Relaxed structures from a DFT study of Bi on Si's site at the Lomer edge dislocation in Si (Fd-3m)

They can include metastable forms and reference structures, such as a clean host or a free molecule. Learned potentials proposed many of the starting structures, and made any amorphous part.

The defect in the dipole's cell (BiSi559, charge +1), relaxed in r2SCAN:
560
Lattice="19.118 -19.3038 -1.9265 19.1181 19.3038 1.9234 0 0 15.3992" pbc="T T T"
Si 19.198 -17.255 -0.001
Si 17.388 -15.85 0
Si 21.217 -15.875 -0.001
Si 19.629 -11.759 -0.004
Si 23.499 -11.766 0.013
Si 15.866 -11.713 0.015
Si 12.119 -11.56 0
Si 17.761 -10.368 0.039
Si 21.578 -10.397 0.04
Si 25.462 -10.373 0.002
Si 10.19 -10.292 0
Si 14.042 -10.297 0.002
Si 8.27 -6.472 -0.001
Si 12.109 -6.471 0
Si 15.818 -6.309 0.009
Si 23.406 -6.168 0.007
Si 27.359 -6.033 -0.001
Si 31.279 -6.034 -0.002
Si 10.189 -5.236 0
Si 6.488 -5.023 -0.001
Si 13.89 -5.018 -0.001
Si 17.525 -4.761 0.025
Si 21.432 -4.758 0.02
Si 25.295 -4.734 -0.002
Si 33.34 -4.739 -0.002
Si 29.318 -4.568 -0.002
Si 9.001 -1.246 -0.001
Si 11.383 -1.242 -0.001
Si 5.411 -0.768 0
Si 14.969 -0.752 0
Si 1.54 -0.712 0
Si 18.846 -0.697 0.002
Si 22.723 -0.659 -0.001
Si 35.903 -0.669 -0.003
Si 26.664 -0.542 -0.002
Si 31.961 -0.546 -0.003
Si 19.516 -6.032 0.215
Si 18.849 -18.597 1.924
Si 17.577 -14.495 1.925
Si 21.398 -14.505 1.925
Si 23.408 -13.158 1.936
Si 19.532 -13.118 1.928
Si 15.812 -13.016 1.939
Si 10.19 -9.012 1.924
Si 14.041 -9.012 1.926
Si 17.769 -8.981 1.93
Si 21.564 -8.953 1.929
Si 25.459 -8.936 1.925
Si 29.318 -8.926 1.923
Si 8.259 -7.746 1.924
Si 12.12 -7.746 1.925
Si 15.882 -7.621 1.932
Si 23.481 -7.568 1.931
Si 27.382 -7.481 1.924
Si 10.191 -3.991 1.925
Si 6.581 -3.723 1.924
Si 13.801 -3.716 1.925
Si 21.229 -3.4 1.945
Si 25.167 -3.336 1.925
Si 33.465 -3.343 1.923
Si 29.317 -3.108 1.923
Si 8.502 -2.478 1.924
Si 11.877 -2.475 1.924
Si 4.985 -2.099 1.925
Si 15.379 -2.074 1.934
Si 19.195 -2.038 1.927
Si 23.072 -1.996 1.933
Si 35.57 -2.022 1.922
Si 27.062 -1.89 1.923
Si 31.57 -1.895 1.923
Si 7.942 1.891 1.924
Si 12.446 1.901 1.924
Si 3.941 2.016 1.925
Si 16.449 2.029 1.925
Si 20.308 2.062 1.924
Si 24.105 2.103 1.923
Si 34.518 2.095 1.922
Si 27.622 2.479 1.921
Si 30.998 2.474 1.923
Si 10.194 3.112 1.924
Si 6.047 3.336 1.925
Si 14.342 3.347 1.924
Si 18.29 3.443 1.924
Si 22.119 3.466 1.924
Si 25.702 3.726 1.922
Si 32.92 3.716 1.923
Si 29.312 3.992 1.922
Si 8.268 7.479 1.926
Si 12.136 7.484 1.924
Si 16.04 7.572 1.924
Si 19.88 7.565 1.923
Si 23.611 7.625 1.923
Si 27.377 7.748 1.923
Si 10.202 8.927 1.925
Si 14.061 8.936 1.924
Si 17.957 8.958 1.924
Si 21.723 8.987 1.923
Si 25.455 9.011 1.923
Si 23.679 12.994 1.923
Si 16.113 13.137 1.924
Si 19.976 13.109 1.924
Si 18.113 14.497 1.924
Si 21.928 14.488 1.924
Si 19.625 -7.572 1.98
Si 17.364 -3.419 1.951
Si 19.199 -17.255 3.849
Si 21.216 -15.873 3.85
Si 17.389 -15.849 3.85
Si 19.628 -11.743 3.848
Si 23.475 -11.738 3.848
Si 12.122 -11.559 3.849
Si 25.453 -10.371 3.849
Si 10.192 -10.291 3.849
Si 8.271 -6.473 3.849
Si 12.111 -6.471 3.849
Si 27.355 -6.032 3.848
Si 31.277 -6.034 3.848
Si 10.191 -5.238 3.849
Si 6.489 -5.024 3.849
Si 13.892 -5.019 3.849
Si 25.293 -4.735 3.849
Si 33.339 -4.74 3.847
Si 29.316 -4.57 3.847
Si 9.001 -1.246 3.849
Si 11.381 -1.241 3.849
Si 5.411 -0.768 3.85
Si 1.54 -0.713 3.85
Si 35.903 -0.669 3.847
Si 26.665 -0.541 3.848
Si 31.961 -0.546 3.847
Si 7.545 0.543 3.85
Si 16.779 0.677 3.85
Si 20.658 0.721 3.85
Si 34.095 0.763 3.847
Si 28.121 1.248 3.847
Si 30.502 1.242 3.848
Si 10.198 4.572 3.849
Si 14.219 4.744 3.849
Si 18.112 4.813 3.849
Si 21.928 4.821 3.848
Si 25.608 5.028 3.846
Si 29.308 5.237 3.848
Si 12.158 6.037 3.849
Si 16.111 6.171 3.849
Si 19.977 6.2 3.848
Si 23.68 6.314 3.848
Si 27.391 6.475 3.847
Si 31.229 6.469 3.849
Si 17.957 10.348 3.849
Si 21.723 10.321 3.848
Si 25.455 10.294 3.848
Si 14.06 10.371 3.849
Si 16.039 11.735 3.849
Si 19.879 11.742 3.848
Si 23.612 11.682 3.848
Si 12.135 11.823 3.849
Si 22.117 15.843 3.849
Si 18.292 15.867 3.849
Si 20.308 17.249 3.848
Si 15.887 -11.685 3.85
Si 21.554 -10.353 3.851
Si 14.046 -10.296 3.85
Si 17.78 -10.326 3.851
Si 15.82 -6.304 3.853
Si 19.528 -6.18 3.875
Si 23.4 -6.161 3.851
Si 17.569 -4.807 3.854
Si 21.399 -4.799 3.852
Si 14.963 -0.746 3.856
Si 18.846 -0.696 3.852
Si 22.727 -0.649 3.855
Si 12.831 0.554 3.851
Si 3.604 0.664 3.85
Si 24.536 0.778 3.852
Si 6.182 4.727 3.855
Si 33.003 5.009 3.853
Si 8.237 6.033 3.851
Si 18.849 -18.599 5.773
Si 17.577 -14.49 5.773
Si 21.396 -14.5 5.773
Si 19.531 -13.112 5.773
Si 23.398 -13.141 5.772
Si 15.823 -12.998 5.774
Si 10.192 -9.011 5.774
Si 14.045 -9.01 5.773
Si 17.779 -8.983 5.773
Si 21.555 -8.955 5.772
Si 25.454 -8.933 5.772
Si 29.315 -8.925 5.772
Si 8.26 -7.746 5.774
Si 12.123 -7.746 5.773
Si 15.889 -7.623 5.773
Si 19.627 -7.566 5.772
Si 23.473 -7.569 5.772
Si 27.379 -7.481 5.772
Si 10.192 -3.992 5.773
Si 6.581 -3.724 5.774
Si 13.801 -3.716 5.773
Si 17.381 -3.445 5.773
Si 21.217 -3.424 5.773
Si 25.165 -3.336 5.772
Si 33.464 -3.343 5.772
Si 29.316 -3.108 5.772
Si 8.503 -2.48 5.773
Si 11.878 -2.475 5.774
Si 4.986 -2.1 5.774
Si 15.392 -2.087 5.773
Si 19.196 -2.045 5.773
Si 23.06 -2.011 5.773
Si 35.57 -2.023 5.772
Si 27.061 -1.891 5.772
Si 31.569 -1.896 5.772
Si 7.943 1.89 5.776
Si 12.442 1.904 5.774
Si 3.94 2.017 5.775
Si 16.448 2.031 5.774
Si 20.308 2.064 5.773
Si 24.108 2.111 5.773
Si 34.519 2.095 5.772
Si 27.621 2.48 5.772
Si 30.996 2.472 5.775
Si 10.193 3.113 5.775
Si 6.049 3.334 5.778
Si 14.341 3.348 5.774
Si 18.29 3.444 5.774
Si 22.119 3.468 5.773
Si 25.705 3.732 5.773
Si 32.918 3.712 5.777
Si 29.312 3.992 5.773
Si 8.262 7.482 5.774
Si 12.133 7.485 5.774
Si 16.038 7.573 5.774
Si 19.88 7.566 5.773
Si 23.612 7.626 5.773
Si 27.379 7.748 5.773
Si 10.197 8.928 5.774
Si 14.059 8.937 5.774
Si 17.956 8.959 5.774
Si 21.724 8.987 5.773
Si 25.456 9.012 5.773
Si 23.68 12.993 5.773
Si 16.112 13.137 5.774
Si 19.976 13.109 5.773
Si 18.113 14.497 5.773
Si 21.928 14.487 5.773
Si 19.199 -17.255 7.697
Si 21.216 -15.874 7.695
Si 17.389 -15.849 7.695
Si 15.887 -11.685 7.697
Si 19.628 -11.743 7.697
Si 23.475 -11.738 7.696
Si 12.122 -11.558 7.698
Si 21.553 -10.352 7.694
Si 25.453 -10.371 7.695
Si 10.192 -10.291 7.698
Si 14.046 -10.296 7.696
Si 17.78 -10.326 7.695
Si 8.271 -6.473 7.698
Si 12.111 -6.471 7.697
Si 15.82 -6.304 7.694
Si 19.528 -6.18 7.67
Si 23.4 -6.161 7.693
Si 27.355 -6.032 7.696
Si 31.277 -6.034 7.697
Si 10.191 -5.237 7.698
Si 6.489 -5.024 7.699
Si 13.892 -5.019 7.697
Si 17.569 -4.807 7.692
Si 21.399 -4.799 7.694
Si 25.293 -4.735 7.695
Si 33.339 -4.74 7.697
Si 29.316 -4.57 7.697
Si 9.002 -1.249 7.698
Si 11.382 -1.242 7.699
Si 5.411 -0.768 7.699
Si 1.54 -0.713 7.699
Si 14.963 -0.746 7.69
Si 18.846 -0.697 7.694
Si 35.903 -0.671 7.696
Si 22.727 -0.649 7.69
Si 26.663 -0.542 7.697
Si 31.961 -0.547 7.697
Si 7.547 0.54 7.699
Si 12.832 0.554 7.696
Si 3.604 0.663 7.699
Si 16.779 0.677 7.697
Si 20.658 0.721 7.696
Si 24.536 0.778 7.694
Si 34.096 0.762 7.696
Si 28.118 1.246 7.696
Si 30.498 1.238 7.697
Si 10.196 4.573 7.699
Si 6.174 4.737 7.699
Si 14.219 4.744 7.699
Si 18.112 4.813 7.699
Si 21.929 4.822 7.699
Si 25.608 5.028 7.699
Si 33.012 5.02 7.697
Si 29.31 5.238 7.697
Si 8.234 6.035 7.699
Si 12.157 6.038 7.699
Si 16.11 6.171 7.699
Si 19.977 6.2 7.699
Si 23.681 6.315 7.698
Si 27.392 6.475 7.698
Si 31.231 6.471 7.697
Si 17.956 10.348 7.699
Si 21.723 10.321 7.698
Si 25.455 10.295 7.698
Si 14.059 10.371 7.699
Si 16.039 11.735 7.699
Si 19.879 11.742 7.698
Si 23.612 11.682 7.697
Si 12.133 11.822 7.699
Si 22.117 15.842 7.698
Si 18.292 15.866 7.698
Si 20.308 17.248 7.698
Si 18.849 -18.597 9.622
Si 17.577 -14.495 9.621
Si 21.398 -14.505 9.62
Si 23.408 -13.158 9.608
Si 19.532 -13.118 9.617
Si 15.812 -13.016 9.608
Si 10.19 -9.011 9.623
Si 14.041 -9.012 9.621
Si 17.769 -8.981 9.616
Si 21.564 -8.953 9.615
Si 25.459 -8.936 9.619
Si 29.318 -8.926 9.621
Si 8.259 -7.746 9.623
Si 12.12 -7.745 9.622
Si 15.882 -7.622 9.615
Si 19.625 -7.572 9.565
Si 23.481 -7.569 9.614
Si 27.382 -7.481 9.621
Si 10.191 -3.992 9.623
Si 6.581 -3.723 9.623
Si 13.802 -3.717 9.621
Si 17.364 -3.42 9.594
Si 21.23 -3.399 9.6
Si 25.167 -3.336 9.619
Si 33.465 -3.343 9.622
Si 29.317 -3.108 9.621
Si 8.502 -2.479 9.623
Si 11.878 -2.476 9.624
Si 4.985 -2.1 9.624
Si 15.379 -2.074 9.612
Si 19.195 -2.039 9.619
Si 23.072 -1.995 9.612
Si 35.57 -2.022 9.622
Si 27.062 -1.891 9.622
Si 31.57 -1.896 9.622
Si 7.944 1.889 9.621
Si 12.446 1.9 9.623
Si 3.94 2.017 9.623
Si 16.449 2.029 9.622
Si 20.308 2.062 9.622
Si 24.105 2.103 9.623
Si 34.519 2.095 9.62
Si 27.621 2.479 9.621
Si 30.995 2.472 9.62
Si 10.194 3.111 9.623
Si 6.049 3.333 9.619
Si 14.342 3.347 9.623
Si 18.29 3.443 9.623
Si 22.118 3.465 9.623
Si 25.701 3.726 9.623
Si 32.917 3.712 9.616
Si 29.311 3.991 9.621
Si 8.262 7.482 9.623
Si 12.133 7.485 9.624
Si 16.038 7.573 9.624
Si 19.88 7.566 9.623
Si 23.612 7.626 9.623
Si 27.379 7.749 9.623
Si 10.197 8.928 9.623
Si 14.059 8.937 9.624
Si 17.956 8.959 9.624
Si 21.723 8.987 9.623
Si 25.456 9.012 9.623
Si 23.68 12.993 9.622
Si 16.112 13.137 9.624
Si 19.976 13.109 9.623
Si 18.113 14.497 9.623
Si 21.928 14.487 9.623
Si 19.516 -6.032 11.33
Si 19.198 -17.255 11.547
Si 17.388 -15.85 11.546
Si 21.217 -15.875 11.546
Si 19.629 -11.759 11.549
Si 23.499 -11.767 11.531
Si 15.866 -11.713 11.532
Si 12.119 -11.56 11.546
Si 17.76 -10.368 11.507
Si 21.578 -10.397 11.505
Si 25.462 -10.374 11.542
Si 10.189 -10.292 11.547
Si 14.042 -10.297 11.544
Si 8.27 -6.472 11.548
Si 12.109 -6.471 11.547
Si 15.818 -6.309 11.537
Si 23.406 -6.169 11.537
Si 27.358 -6.033 11.546
Si 31.279 -6.034 11.547
Si 10.19 -5.236 11.548
Si 6.488 -5.023 11.548
Si 13.89 -5.018 11.548
Si 17.525 -4.761 11.521
Si 21.432 -4.758 11.526
Si 25.295 -4.734 11.546
Si 33.34 -4.739 11.547
Si 29.318 -4.569 11.546
Si 9.001 -1.246 11.548
Si 11.383 -1.242 11.548
Si 5.412 -0.768 11.549
Si 14.969 -0.752 11.546
Si 1.54 -0.713 11.549
Si 18.846 -0.697 11.544
Si 22.723 -0.659 11.546
Si 35.903 -0.669 11.546
Si 26.664 -0.542 11.547
Si 31.96 -0.546 11.546
Si 7.546 0.543 11.548
Si 12.835 0.551 11.548
Si 3.604 0.664 11.548
Si 16.78 0.677 11.547
Si 20.658 0.719 11.546
Si 24.532 0.771 11.548
Si 34.095 0.763 11.545
Si 28.12 1.246 11.546
Si 30.501 1.242 11.547
Si 10.198 4.572 11.548
Si 6.182 4.727 11.542
Si 14.22 4.743 11.549
Si 18.112 4.812 11.548
Si 21.928 4.82 11.548
Si 25.607 5.026 11.547
Si 33.002 5.009 11.541
Si 29.308 5.237 11.546
Si 8.237 6.032 11.546
Si 12.158 6.037 11.548
Si 16.111 6.171 11.548
Si 19.977 6.199 11.548
Si 23.68 6.313 11.547
Si 27.39 6.473 11.546
Si 31.229 6.47 11.544
Si 17.957 10.348 11.549
Si 21.723 10.321 11.548
Si 25.455 10.295 11.547
Si 14.06 10.371 11.549
Si 16.039 11.735 11.549
Si 19.879 11.742 11.548
Si 23.612 11.682 11.547
Si 12.135 11.823 11.548
Si 22.117 15.842 11.548
Si 18.292 15.866 11.548
Si 20.308 17.248 11.548
Si 18.849 -18.597 13.473
Si 17.574 -14.497 13.472
Si 21.4 -14.507 13.472
Si 19.531 -13.126 13.472
Si 23.402 -13.149 13.472
Si 15.821 -13.006 13.473
Si 17.579 -9.135 13.473
Si 21.769 -9.115 13.472
Si 10.176 -9.014 13.473
Si 14.009 -9.017 13.473
Si 25.496 -8.941 13.472
Si 29.332 -8.928 13.472
Si 8.251 -7.745 13.473
Si 12.098 -7.743 13.473
Si 15.835 -7.611 13.473
Bi 19.638 -7.551 13.472
Si 23.536 -7.561 13.472
Si 27.405 -7.479 13.472
Si 10.193 -3.992 13.473
Si 6.582 -3.723 13.473
Si 13.802 -3.718 13.473
Si 17.383 -3.432 13.472
Si 21.209 -3.42 13.472
Si 25.164 -3.338 13.472
Si 33.464 -3.343 13.472
Si 29.316 -3.109 13.472
Si 8.503 -2.478 13.473
Si 11.879 -2.475 13.473
Si 4.986 -2.1 13.474
Si 15.388 -2.085 13.473
Si 19.196 -2.034 13.473
Si 23.059 -2.013 13.472
Si 35.57 -2.022 13.471
Si 27.06 -1.891 13.472
Si 31.569 -1.895 13.472
Si 7.943 1.891 13.473
Si 12.446 1.9 13.473
Si 3.941 2.016 13.473
Si 16.449 2.029 13.473
Si 20.308 2.06 13.472
Si 24.105 2.104 13.473
Si 34.518 2.095 13.471
Si 27.622 2.479 13.471
Si 30.998 2.474 13.472
Si 10.194 3.112 13.473
Si 6.047 3.336 13.472
Si 14.342 3.346 13.474
Si 18.291 3.442 13.473
Si 22.119 3.465 13.473
Si 25.702 3.726 13.472
Si 32.92 3.716 13.471
Si 29.312 3.992 13.472
Si 8.269 7.479 13.472
Si 12.136 7.484 13.473
Si 16.04 7.572 13.473
Si 19.88 7.565 13.473
Si 23.611 7.625 13.472
Si 27.377 7.747 13.471
Si 10.202 8.927 13.472
Si 14.061 8.936 13.473
Si 17.957 8.958 13.473
Si 21.723 8.987 13.472
Si 25.455 9.011 13.472
Si 23.679 12.994 13.472
Si 16.113 13.137 13.473
Si 19.976 13.109 13.473
Si 18.113 14.497 13.473
Si 21.928 14.487 13.473
Si 7.546 0.543 15.398
Si 12.835 0.551 15.398
Si 3.604 0.664 15.399
Si 16.78 0.677 15.398
Si 20.659 0.719 15.398
Si 24.532 0.771 15.397
Si 34.095 0.763 15.396
Si 28.12 1.246 15.396
Si 30.501 1.242 15.397
Si 10.197 4.572 15.398
Si 6.178 4.732 15.398
Si 14.22 4.743 15.399
Si 18.113 4.812 15.398
Si 21.929 4.82 15.398
Si 25.608 5.026 15.397
Si 33.009 5.015 15.396
Si 29.31 5.237 15.397
Si 8.236 6.034 15.398
Si 12.158 6.037 15.398
Si 16.111 6.171 15.399
Si 19.977 6.199 15.398
Si 23.68 6.314 15.397
Si 27.391 6.474 15.397
Si 31.231 6.471 15.396
Si 17.958 10.348 15.398
Si 21.722 10.321 15.397
Si 25.449 10.294 15.397
Si 14.065 10.37 15.399
Si 16.042 11.735 15.398
Si 19.879 11.743 15.398
Si 23.609 11.682 15.397
Si 12.143 11.823 15.398
Si 22.118 15.842 15.398
Si 18.292 15.867 15.398
Si 20.309 17.249 15.397
